Relaxed surfaces of CsN16Sc16 (Cmmm)

Miller indices refer to the conventional cell with roughly a = 4.5 Å, b = 44.7 Å, c = 4.5 Å. A slab's termination, or an adsorbate's site, needn't be the most stable one. Unless it was free, the lattice is the bulk crystal's, which may come from another functional.

A (010) slab (2 Cs, 32 N and 32 Sc atoms), relaxed in r2SCAN:
66
Lattice="6.3263 0 0 -0.0014 6.3263 0 0 0 38.9289" pbc="T T F"
Cs 0.001 0.001 8.33
N 0 0 11.513
N 3.163 0 11.596
N -0.001 3.163 11.596
N 3.162 3.163 11.62
Sc 1.59 1.59 11.657
Sc 4.735 1.59 11.657
Sc 1.589 4.736 11.657
Sc 4.735 4.736 11.657
Sc 3.163 0 13.847
N 1.578 1.578 13.807
N 4.748 1.578 13.807
Sc -0.001 3.163 13.847
N 1.577 4.748 13.807
N 4.747 4.748 13.807
Sc 0 0 13.851
Sc 3.162 3.163 13.852
N 0 0 16.067
N 3.163 0 16.074
Sc 1.581 1.582 16.1
Sc 4.744 1.582 16.101
N -0.001 3.163 16.074
N 3.162 3.163 16.075
Sc 1.58 4.745 16.101
Sc 4.744 4.745 16.1
Sc 0 0 18.344
Sc 3.163 0 18.343
N 1.581 1.581 18.334
N 4.745 1.581 18.333
Sc -0.001 3.163 18.343
Sc 3.162 3.163 18.344
N 1.58 4.745 18.333
N 4.744 4.745 18.334
N 0 0 20.595
N 3.163 0 20.596
Sc 1.581 1.582 20.585
Sc 4.744 1.582 20.586
N -0.001 3.163 20.596
N 3.163 3.163 20.595
Sc 1.58 4.745 20.586
Sc 4.744 4.745 20.585
Sc 0 0 22.828
Sc 3.163 0 22.828
Sc -0.001 3.163 22.828
Sc 3.162 3.163 22.828
N 1.581 1.582 22.854
N 4.744 1.582 22.854
N 1.58 4.745 22.854
N 4.744 4.745 22.862
Sc 1.581 1.582 25.077
Sc 4.744 1.582 25.082
N 3.166 3.166 25.122
N 6.322 3.166 25.122
Sc 1.58 4.745 25.082
Sc 4.744 4.745 25.078
N 3.165 6.323 25.122
N 6.322 6.323 25.122
Sc 0.009 0.009 27.272
Sc 3.154 0.009 27.272
N 1.581 1.582 27.309
N 4.744 1.582 27.333
Sc 0.008 3.154 27.272
Sc 3.154 3.154 27.272
N 1.581 4.745 27.333
N 4.744 4.745 27.416
Cs 4.743 4.744 30.599

A (110) slab (3 Cs, 48 N and 48 Sc atoms), relaxed in r2SCAN:
99
Lattice="4.4738 0 0 0 22.6596 0 0 0 29.0618" pbc="T T F"
Sc 0 3.928 8.189
N 2.237 3.868 8.169
N 0 6 8.356
Sc 2.237 6.028 8.361
Sc 0 8.248 8.615
N 2.237 8.231 8.593
N 0 10.446 8.852
Sc 2.237 10.447 8.869
Sc 0 12.654 9.134
N 2.237 12.672 9.116
N 0 14.894 9.39
Sc 2.237 14.853 9.407
Cs 0 22.502 9.358
Sc 0 17.069 9.679
N 2.237 17.11 9.682
Sc 2.237 19.154 10.041
N 0 19.289 9.992
N 0 3.516 10.263
Sc 2.237 3.579 10.284
N 2.237 5.738 10.533
Sc 0 5.781 10.561
N 0 7.963 10.774
Sc 2.237 7.982 10.793
N 2.237 10.184 11.033
Sc 0 10.19 11.053
N 0 12.403 11.298
Sc 2.237 12.391 11.317
Sc 0 14.596 11.586
N 2.237 14.617 11.569
N 0 16.843 11.86
Sc 2.237 16.786 11.884
Sc 0 18.984 12.138
N 2.237 19.02 12.132
Sc 0 3.307 12.497
N 2.237 3.267 12.509
N 0 5.447 12.754
Sc 2.237 5.491 12.753
Sc 0 7.719 13.027
N 2.237 7.693 13.02
N 0 9.912 13.281
Sc 2.237 9.921 13.284
Sc 0 12.122 13.549
N 2.237 12.134 13.547
Sc 2.237 14.322 13.824
N 0 14.36 13.819
Sc 0 16.542 14.089
N 2.237 16.591 14.09
Sc 2.237 18.711 14.362
N 0 18.839 14.363
Cs 0 22.218 14.531
N 0 2.937 14.699
Sc 2.237 3.065 14.7
Sc 0 5.235 14.973
N 2.237 5.186 14.972
N 0 7.416 15.243
Sc 2.237 7.455 15.238
N 2.237 9.642 15.515
Sc 0 9.655 15.513
N 0 11.864 15.78
Sc 2.237 11.856 15.778
Sc 0 14.058 16.035
N 2.237 14.084 16.041
N 0 16.33 16.308
Sc 2.237 16.285 16.309
Sc 0 18.469 16.565
N 2.237 18.509 16.553
Sc 0 2.793 16.924
N 2.237 2.756 16.93
N 0 4.934 17.202
Sc 2.237 4.991 17.178
Sc 0 7.181 17.476
N 2.237 7.159 17.493
Sc 2.237 9.386 17.745
N 0 9.374 17.763
Sc 0 11.586 18.009
N 2.237 11.592 18.029
N 0 13.813 18.288
Sc 2.237 13.794 18.269
Sc 0 15.996 18.501
N 2.237 16.038 18.528
Sc 2.237 18.197 18.777
N 0 18.261 18.798
Sc 2.237 2.623 19.021
N 0 2.488 19.07
Sc 0 4.707 19.382
N 2.237 4.667 19.38
N 0 6.883 19.671
Sc 2.237 6.924 19.655
Cs 0 21.934 19.704
Sc 0 9.123 19.928
N 2.237 9.104 19.946
N 0 11.331 20.21
Sc 2.237 11.329 20.192
Sc 0 13.529 20.446
N 2.237 13.545 20.469
Sc 2.237 15.749 20.701
N 0 15.777 20.706
Sc 0 17.849 20.872
N 2.237 17.909 20.893

A (001) slab (3 Cs, 48 N and 48 Sc atoms), relaxed in r2SCAN with the first 33 atoms held:
99
Lattice="4.4728 0 0 -2.2364 22.5489 0 0 0 27.5646" pbc="T T F"
N 2.236 3.4 12.664
Sc 0 3.475 12.664
N 0 5.614 12.664
Sc 2.236 5.664 12.664
Sc 0 7.915 12.664
N 2.236 7.883 12.664
N 0 10.142 12.664
Sc 2.236 10.155 12.664
Sc 0 12.394 12.664
N 2.236 12.406 12.664
Sc 2.236 14.634 12.664
N 0 14.666 12.664
Sc 0 16.885 12.664
N 2.236 16.935 12.664
N 0 19.149 12.664
Sc 2.236 19.074 12.664
Cs 0 0 14.901
N 0 3.352 14.901
Sc 2.236 3.475 14.901
N 2.236 5.614 14.901
Sc 0 5.669 14.901
N 0 7.877 14.901
Sc 2.236 7.915 14.901
N 2.236 10.143 14.901
Sc 0 10.156 14.901
N 0 12.406 14.901
Sc 2.236 12.393 14.901
Sc 0 14.634 14.901
N 2.236 14.672 14.901
N 0 16.935 14.901
Sc 2.236 16.88 14.901
Sc 0 19.074 14.901
N 2.236 19.197 14.901
N 0 5.68 8.23
Sc 2.236 5.713 8.233
Sc 0 7.948 8.231
N 2.236 7.918 8.21
N 0 10.152 8.209
Sc 2.236 10.162 8.227
Sc 0 12.387 8.227
N 2.236 12.397 8.209
N 0 14.631 8.21
Sc 2.236 14.601 8.231
Sc 0 16.836 8.233
N 2.236 16.869 8.23
N 2.236 3.526 8.284
Sc 0 3.614 8.294
Sc 2.236 18.934 8.294
N 0 19.023 8.284
Cs 0 0 9.733
N 0 3.416 10.402
Sc 2.236 3.5 10.426
Sc 0 5.713 10.448
N 2.236 5.663 10.424
N 0 7.906 10.406
Sc 2.236 7.931 10.426
Sc 0 10.162 10.426
N 2.236 10.152 10.405
N 0 12.397 10.405
Sc 2.236 12.387 10.426
Sc 0 14.618 10.426
N 2.236 14.643 10.406
Sc 2.236 16.836 10.448
N 0 16.886 10.424
Sc 0 19.049 10.426
N 2.236 19.133 10.402
Sc 0 3.491 17.138
N 2.236 3.459 17.145
N 0 5.657 17.142
Sc 2.236 5.707 17.117
Sc 0 7.927 17.142
Sc 2.236 10.16 17.141
Sc 0 12.388 17.141
Sc 2.236 14.622 17.142
Sc 0 16.842 17.117
N 2.236 16.891 17.142
N 0 19.09 17.145
Sc 2.236 19.058 17.138
N 2.236 7.908 17.161
N 0 10.151 17.162
N 2.236 12.398 17.162
N 0 14.641 17.161
Sc 2.236 3.584 19.243
Sc 0 18.965 19.243
N 0 3.477 19.288
Sc 0 5.699 19.334
N 2.236 5.663 19.338
Sc 2.236 7.94 19.334
Sc 0 10.161 19.338
Sc 2.236 12.388 19.338
Sc 0 14.609 19.334
Sc 2.236 16.849 19.334
N 0 16.886 19.338
N 2.236 19.072 19.288
N 0 7.907 19.356
N 2.236 10.15 19.359
N 0 12.399 19.359
N 2.236 14.642 19.356
Cs 0 0 19.967

A (150) slab (3 Cs, 48 N and 48 Sc atoms), relaxed in r2SCAN with the first 62 atoms held:
99
Lattice="4.4738 0 0 0 25.1693 0 0 0 33.3946" pbc="T T F"
Cs 0 1.987 12.69
N 0 8.01 13.181
Sc 2.237 8.055 13.203
Sc 0 13.073 13.195
N 2.237 13.061 13.189
N 0 18.112 13.198
Sc 2.237 18.078 13.181
N 0 4.99 14.179
Sc 2.237 5.1 14.234
N 2.237 10.043 14.189
Sc 0 10.072 14.203
N 0 15.088 14.194
Sc 2.237 15.078 14.189
Sc 0 20.091 14.179
N 2.237 20.14 14.203
N 2.237 7.017 15.184
Sc 0 7.066 15.209
N 0 12.068 15.193
Sc 2.237 12.078 15.198
Sc 0 17.085 15.184
N 2.237 17.113 15.199
Sc 2.237 22.056 15.154
N 0 22.166 15.208
N 2.237 4.04 16.204
Sc 0 4.107 16.238
N 0 9.044 16.19
Sc 2.237 9.078 16.207
Sc 0 14.084 16.193
N 2.237 14.096 16.198
N 0 19.146 16.207
Sc 2.237 19.102 16.185
Cs 0 0 16.697
N 0 6.023 17.188
Sc 2.237 6.068 17.21
Sc 0 11.086 17.202
N 2.237 11.074 17.196
N 0 16.125 17.205
Sc 2.237 16.091 17.188
Sc 0 21.063 17.157
N 2.237 21.129 17.19
N 0 3.003 18.187
Sc 2.237 3.113 18.241
Sc 0 8.085 18.21
N 2.237 8.056 18.196
N 0 13.101 18.202
Sc 2.237 13.091 18.197
Sc 0 18.104 18.186
N 2.237 18.153 18.21
N 2.237 5.03 19.191
Sc 0 5.078 19.216
N 0 10.081 19.2
Sc 2.237 10.091 19.205
Sc 0 15.097 19.192
N 2.237 15.126 19.206
Sc 2.237 20.069 19.161
N 0 20.179 19.215
N 0 7.057 20.197
Sc 2.237 7.091 20.214
Sc 0 12.097 20.2
N 2.237 12.108 20.206
Sc 2.237 17.114 20.192
N 0 17.159 20.214
Cs 0 4.363 8.196
N 2.237 8.107 8.333
Sc 0 8.178 8.377
N 0 10.055 9.24
Sc 2.237 10.079 9.259
N 0 7.048 10.172
Sc 2.237 7.123 10.238
N 2.237 12.07 10.221
Sc 0 12.077 10.25
Sc 0 9.086 11.243
N 2.237 9.056 11.195
N 0 14.069 11.221
Sc 2.237 14.057 11.239
N 2.237 6.048 12.214
Sc 0 6.092 12.23
N 0 11.069 12.177
Sc 2.237 11.078 12.209
Sc 0 16.056 12.231
N 2.237 16.087 12.216
Sc 0 9.121 21.172
N 2.237 9.07 21.166
N 0 14.092 21.206
Sc 2.237 14.104 21.199
Sc 0 19.109 21.163
N 2.237 19.098 21.166
N 0 11.089 22.161
Sc 2.237 11.127 22.164
Sc 0 16.108 22.16
N 2.237 16.105 22.182
Sc 0 13.118 23.154
N 2.237 13.083 23.155
N 0 18.073 23.174
Sc 2.237 18.079 23.156
N 0 15.113 24.141
Sc 2.237 15.121 24.146
Sc 0 17.047 25.004
N 2.237 17.043 25.021

A (041) slab (3 Cs, 48 N and 48 Sc atoms), relaxed in r2SCAN with the first 58 atoms held:
99
Lattice="4.4728 0 0 -2.2364 24.2593 0 0 0 32.6023" pbc="T T F"
N 0 11.531 12.756
Sc 2.236 11.519 12.761
N 0 4.393 13.182
Sc 2.236 4.439 13.164
Sc 0 16.52 13.183
N 2.236 16.566 13.165
Cs 2.236 22.609 13.174
Sc 0 9.44 13.586
N 2.236 9.428 13.591
N 2.236 2.335 13.999
Sc 0 2.405 13.971
Sc 2.236 14.427 14.014
N 0 14.457 14.002
N 0 7.322 14.427
Sc 2.236 7.357 14.413
N 2.236 19.493 14.41
Sc 0 19.379 14.455
Sc 0 12.346 14.84
N 2.236 12.357 14.835
Sc 0 5.269 15.241
N 0 17.391 15.244
N 2.236 5.218 15.261
Sc 2.236 17.34 15.264
N 0 10.252 15.67
Sc 2.236 10.264 15.666
N 0 3.116 16.095
Sc 2.236 3.23 16.05
Sc 0 15.252 16.093
N 2.236 15.288 16.079
Sc 0 8.182 16.492
N 2.236 8.152 16.504
Sc 2.236 20.204 16.534
N 0 20.274 16.507
N 0 13.181 16.915
Sc 2.236 13.17 16.919
Cs 0 0 17.332
N 0 6.043 17.34
Sc 2.236 6.09 17.322
Sc 0 18.17 17.342
N 2.236 18.216 17.323
Sc 0 11.09 17.745
N 2.236 11.078 17.749
Sc 0 4.055 18.13
N 2.236 3.986 18.157
N 0 16.107 18.16
Sc 2.236 16.077 18.172
N 0 8.972 18.585
Sc 2.236 9.007 18.571
Sc 0 21.029 18.614
N 2.236 21.143 18.568
Sc 0 13.996 18.998
N 2.236 14.007 18.994
Sc 0 6.919 19.4
N 2.236 6.868 19.42
N 0 19.041 19.403
Sc 2.236 18.99 19.423
N 0 11.903 19.829
Sc 2.236 11.914 19.824
N 0 16.873 8.324
Sc 2.236 16.797 8.364
Cs 2.236 20.615 8.544
Sc 0 14.828 9.086
N 2.236 14.855 9.069
N 0 12.765 9.879
Sc 2.236 12.755 9.909
N 2.236 17.775 10.246
Sc 0 17.69 10.307
Sc 0 10.699 10.731
N 2.236 10.689 10.711
N 0 15.687 11.1
Sc 2.236 15.652 11.145
N 0 8.599 11.546
Sc 2.236 8.626 11.557
Sc 0 13.588 11.944
N 2.236 13.6 11.912
N 2.236 6.504 12.37
Sc 0 6.552 12.379
N 0 18.6 12.365
Sc 2.236 18.557 12.376
N 0 4.84 20.204
Sc 2.236 4.861 20.213
Sc 0 16.878 20.208
N 2.236 16.943 20.206
Sc 0 9.835 20.651
N 2.236 9.843 20.665
N 0 14.846 21.032
Sc 2.236 14.8 21.034
Sc 2.236 7.761 21.445
N 0 7.753 21.468
Sc 0 12.721 21.861
N 2.236 12.756 21.864
Sc 0 5.712 22.279
N 2.236 5.711 22.291
N 0 10.685 22.691
Sc 2.236 10.658 22.683
Sc 0 8.578 23.504
N 2.236 8.58 23.505
N 0 6.583 24.219
Sc 2.236 6.587 24.203

A (021) slab (3 Cs, 48 N and 48 Sc atoms), relaxed in r2SCAN with the first 45 atoms held:
99
Lattice="4.4728 0 0 -2.2364 22.9885 0 0 0 30.4249" pbc="T T F"
N 0 7.726 12.578
Sc 2.236 7.764 12.57
Sc 2.236 19.145 12.593
N 0 19.218 12.578
N 2.236 5.507 13.018
Sc 0 5.56 13.008
Sc 0 16.998 13.019
N 2.236 17.046 13.009
Sc 2.236 3.408 13.434
N 0 3.288 13.458
N 0 14.821 13.451
Sc 2.236 14.789 13.457
Sc 0 12.593 13.893
N 2.236 12.605 13.89
Cs 0 0 14.111
N 0 10.384 14.331
Sc 2.236 10.396 14.329
Sc 0 8.199 14.764
N 2.236 8.168 14.771
Sc 0 19.58 14.787
N 2.236 19.7 14.763
N 0 5.942 15.212
Sc 2.236 5.991 15.203
Sc 2.236 17.428 15.214
N 0 17.482 15.203
Sc 0 3.844 15.629
N 2.236 3.771 15.643
N 2.236 15.262 15.644
Sc 0 15.225 15.651
N 0 13.039 16.085
Sc 2.236 13.027 16.087
Sc 0 10.832 16.523
N 2.236 10.82 16.525
N 0 8.597 16.966
Sc 2.236 8.635 16.959
Sc 2.236 20.015 16.981
N 0 20.089 16.967
Sc 0 6.431 17.396
N 2.236 6.377 17.406
Sc 0 17.868 17.407
N 2.236 17.917 17.397
N 0 4.159 17.847
Sc 2.236 4.279 17.823
N 0 15.691 17.839
Sc 2.236 15.66 17.845
Sc 2.236 18.139 8.327
N 0 18.219 8.304
Sc 0 16.071 8.682
N 2.236 16.103 8.672
N 0 13.903 9.092
Sc 2.236 13.881 9.118
Cs 2.236 21.88 9.194
Sc 0 11.707 9.547
N 2.236 11.712 9.527
N 0 9.505 9.969
Sc 2.236 9.522 9.983
Sc 0 7.346 10.426
N 2.236 7.315 10.409
Sc 0 18.671 10.397
N 2.236 18.759 10.355
N 0 16.554 10.822
N 0 5.106 10.862
Sc 2.236 5.14 10.852
Sc 2.236 16.511 10.855
N 2.236 14.351 11.241
N 2.236 3.022 11.321
Sc 0 3.072 11.341
Sc 0 14.331 11.266
N 0 12.144 11.679
Sc 2.236 12.141 11.7
N 2.236 9.94 12.117
Sc 0 9.957 12.137
Sc 0 13.467 18.28
N 2.236 13.486 18.299
N 0 11.281 18.736
Sc 2.236 11.281 18.718
Sc 0 20.351 19.06
N 2.236 20.475 19.094
Sc 0 9.089 19.155
N 2.236 9.078 19.172
Cs 0 0.809 19.286
N 0 6.875 19.584
Sc 2.236 6.908 19.565
N 0 18.331 19.556
Sc 2.236 18.284 19.566
N 2.236 4.701 20.033
Sc 0 4.755 20.021
Sc 0 16.076 19.989
N 2.236 16.129 20.003
N 0 13.929 20.447
Sc 2.236 13.897 20.435
Sc 0 11.71 20.871
N 2.236 11.721 20.886
N 0 9.532 21.319
Sc 2.236 9.531 21.302
Sc 0 7.336 21.74
N 2.236 7.318 21.737
N 0 5.227 22.091
Sc 2.236 5.247 22.073

A (021) slab (5 Cs, 80 N and 80 Sc atoms), relaxed in r2SCAN with the first 45 atoms held:
165
Lattice="4.4728 0 0 -2.2364 22.9885 0 0 0 39.2016" pbc="T T F"
N 0 8.597 16.966
Sc 2.236 8.635 16.959
Sc 2.236 20.015 16.981
N 0 20.089 16.967
Sc 0 6.431 17.396
N 2.236 6.377 17.406
Sc 0 17.868 17.407
N 2.236 17.917 17.397
N 0 4.159 17.847
Sc 2.236 4.279 17.823
N 0 15.691 17.839
Sc 2.236 15.66 17.845
Sc 0 13.463 18.281
N 2.236 13.475 18.279
Cs 0 0.871 18.499
N 0 11.255 18.719
Sc 2.236 11.266 18.717
N 2.236 9.038 19.159
Sc 0 9.07 19.153
Sc 0 20.451 19.175
N 2.236 20.571 19.151
N 0 6.813 19.601
Sc 2.236 6.862 19.591
Sc 2.236 18.299 19.602
N 0 18.352 19.592
N 2.236 4.641 20.031
Sc 0 4.714 20.017
Sc 0 16.095 20.039
N 2.236 16.133 20.032
N 0 13.91 20.473
Sc 2.236 13.898 20.475
Sc 0 11.703 20.911
N 2.236 11.691 20.913
Sc 2.236 9.505 21.347
N 0 9.468 21.354
Sc 2.236 20.886 21.369
N 0 20.959 21.355
N 2.236 7.248 21.795
Sc 0 7.301 21.784
Sc 0 18.739 21.795
N 2.236 18.788 21.786
N 0 5.029 22.235
Sc 2.236 5.15 22.211
Sc 2.236 16.531 22.234
N 0 16.562 22.227
Sc 2.236 18.122 8.332
N 0 18.216 8.305
Sc 0 16.06 8.686
N 2.236 16.092 8.673
Cs 2.236 21.79 8.995
N 0 13.901 9.09
Sc 2.236 13.874 9.116
Sc 0 11.706 9.541
N 2.236 11.714 9.519
N 0 9.518 9.956
Sc 2.236 9.529 9.973
N 2.236 7.334 10.395
Sc 0 7.361 10.41
Sc 0 18.655 10.408
N 2.236 18.741 10.358
Sc 2.236 5.173 10.848
N 0 16.537 10.823
N 0 5.142 10.853
Sc 2.236 16.493 10.864
N 2.236 14.338 11.24
Sc 0 3.119 11.331
N 2.236 3.056 11.326
Sc 0 14.318 11.271
N 0 12.141 11.673
Sc 2.236 12.136 11.7
N 2.236 9.947 12.109
Sc 0 9.962 12.132
N 0 7.75 12.551
Sc 2.236 7.78 12.567
Sc 2.236 19.117 12.599
N 0 19.174 12.587
Sc 0 5.615 13.023
N 2.236 5.561 13.008
Sc 0 16.97 13.033
N 2.236 17.013 13.011
N 0 3.347 13.433
Sc 2.236 3.45 13.434
N 0 14.792 13.453
Sc 2.236 14.765 13.479
Cs 2.236 22.938 13.726
Sc 0 12.583 13.905
N 2.236 12.59 13.886
N 0 10.381 14.324
Sc 2.236 10.397 14.338
N 2.236 19.677 14.749
Sc 0 8.216 14.777
N 2.236 8.181 14.766
Sc 0 19.565 14.787
N 0 5.957 15.21
Sc 2.236 6.006 15.21
Sc 2.236 17.418 15.224
N 0 17.465 15.205
N 2.236 3.796 15.642
Sc 0 3.853 15.636
N 2.236 15.249 15.641
Sc 0 15.217 15.662
N 0 13.03 16.082
Sc 2.236 13.022 16.099
Sc 0 10.833 16.534
N 2.236 10.818 16.52
Sc 0 14.332 22.66
N 2.236 14.349 22.674
N 0 12.134 23.11
Sc 2.236 12.141 23.096
Cs 0 1.854 23.321
Sc 0 9.945 23.533
N 2.236 9.922 23.549
Sc 0 21.305 23.548
N 2.236 21.426 23.548
N 0 7.698 23.985
Sc 2.236 7.738 23.973
N 0 19.207 23.98
Sc 2.236 19.152 23.983
N 2.236 5.528 24.416
Sc 0 5.597 24.415
Sc 0 16.947 24.416
N 2.236 16.994 24.428
N 0 14.785 24.87
Sc 2.236 14.766 24.857
Sc 0 12.579 25.291
N 2.236 12.576 25.307
N 0 10.369 25.738
Sc 2.236 10.394 25.717
Sc 2.236 21.725 25.749
N 0 21.772 25.751
N 2.236 8.147 26.173
Sc 0 8.189 26.162
Sc 0 19.554 26.166
N 2.236 19.615 26.188
N 0 5.959 26.61
Sc 2.236 6.025 26.592
N 0 17.415 26.645
Sc 2.236 17.387 26.628
Sc 0 15.203 27.065
N 2.236 15.221 27.086
N 0 13.025 27.519
Sc 2.236 13.024 27.497
Sc 0 22.057 27.827
Sc 0 10.838 27.928
N 2.236 10.826 27.95
N 2.236 22.2 27.87
Cs 0 2.431 28.339
Sc 2.236 8.659 28.331
N 0 20.045 28.335
Sc 2.236 20.001 28.345
N 0 8.627 28.357
N 2.236 6.448 28.799
Sc 0 6.506 28.784
Sc 0 17.807 28.783
N 2.236 17.856 28.794
Sc 2.236 15.631 29.223
N 0 15.66 29.236
Sc 0 13.448 29.656
N 2.236 13.458 29.67
N 0 11.271 30.097
Sc 2.236 11.271 30.08
Sc 0 9.079 30.512
N 2.236 9.06 30.509
Sc 2.236 6.989 30.839
N 0 6.967 30.86

A (130) slab (3 Cs, 48 N and 48 Sc atoms), relaxed in r2SCAN with the first 54 atoms held:
99
Lattice="4.4738 0 0 0 23.5259 0 0 0 31.589" pbc="T T F"
N 2.237 3.897 12.477
Sc 0 3.968 12.498
Sc 2.237 20.195 12.66
N 0 20.313 12.695
N 0 13.166 12.902
Sc 2.237 13.155 12.899
N 0 6.019 13.108
Sc 2.237 6.066 13.123
Sc 0 15.302 13.537
N 2.237 15.332 13.546
Cs 0 0 13.651
Sc 0 8.224 13.765
N 2.237 8.193 13.756
N 0 17.507 14.193
Sc 2.237 17.46 14.179
N 0 10.36 14.4
Sc 2.237 10.371 14.403
N 0 3.213 14.607
Sc 2.237 3.33 14.642
Sc 0 19.558 14.803
N 2.237 19.629 14.825
Sc 0 12.516 15.042
N 2.237 12.529 15.046
Sc 0 5.433 15.268
N 2.237 5.381 15.252
N 0 14.7 15.692
Sc 2.237 14.664 15.681
N 0 7.55 15.897
Sc 2.237 7.587 15.908
Sc 0 16.817 16.321
N 2.237 16.869 16.337
Sc 0 9.734 16.547
N 2.237 9.721 16.543
N 2.237 2.621 16.764
Sc 0 2.693 16.785
Sc 2.237 18.92 16.947
N 0 19.037 16.982
N 0 11.891 17.189
Sc 2.237 11.88 17.186
N 0 4.743 17.396
Sc 2.237 4.791 17.41
Sc 0 14.026 17.824
N 2.237 14.057 17.833
Cs 0 22.25 17.938
N 2.237 6.918 18.043
Sc 0 6.949 18.052
N 0 16.232 18.481
Sc 2.237 16.184 18.466
N 0 9.084 18.687
Sc 2.237 9.095 18.69
N 0 1.937 18.894
Sc 2.237 2.055 18.929
Sc 0 18.282 19.091
N 2.237 18.354 19.112
N 2.237 5.294 8.317
Sc 0 5.363 8.347
N 0 7.364 8.88
Sc 2.237 7.392 8.892
Cs 0 1.497 8.977
Sc 0 9.533 9.53
N 2.237 9.521 9.501
N 0 11.667 10.141
Sc 2.237 11.658 10.16
N 0 4.561 10.308
Sc 2.237 4.645 10.359
Sc 0 13.794 10.804
N 2.237 13.827 10.789
N 2.237 6.715 10.977
Sc 0 6.753 11.014
Sc 2.237 15.931 11.444
N 0 15.984 11.438
N 0 8.869 11.599
Sc 2.237 8.885 11.626
Sc 0 18.111 12.066
N 2.237 18.173 12.067
N 2.237 11.024 12.238
Sc 0 11.023 12.266
Sc 0 11.232 19.328
N 2.237 11.223 19.346
Sc 0 4.146 19.524
N 2.237 4.069 19.52
N 0 13.374 19.984
Sc 2.237 13.375 19.97
N 0 6.258 20.148
Sc 2.237 6.325 20.148
Sc 0 15.511 20.582
N 2.237 15.529 20.598
N 2.237 8.414 20.795
Sc 0 8.464 20.789
N 0 17.632 21.244
Sc 2.237 17.63 21.239
N 0 10.574 21.441
Sc 2.237 10.603 21.432
Sc 0 12.734 22.065
N 2.237 12.715 22.076
N 0 14.881 22.702
Sc 2.237 14.879 22.701
Sc 0 16.923 23.226
N 2.237 16.931 23.244
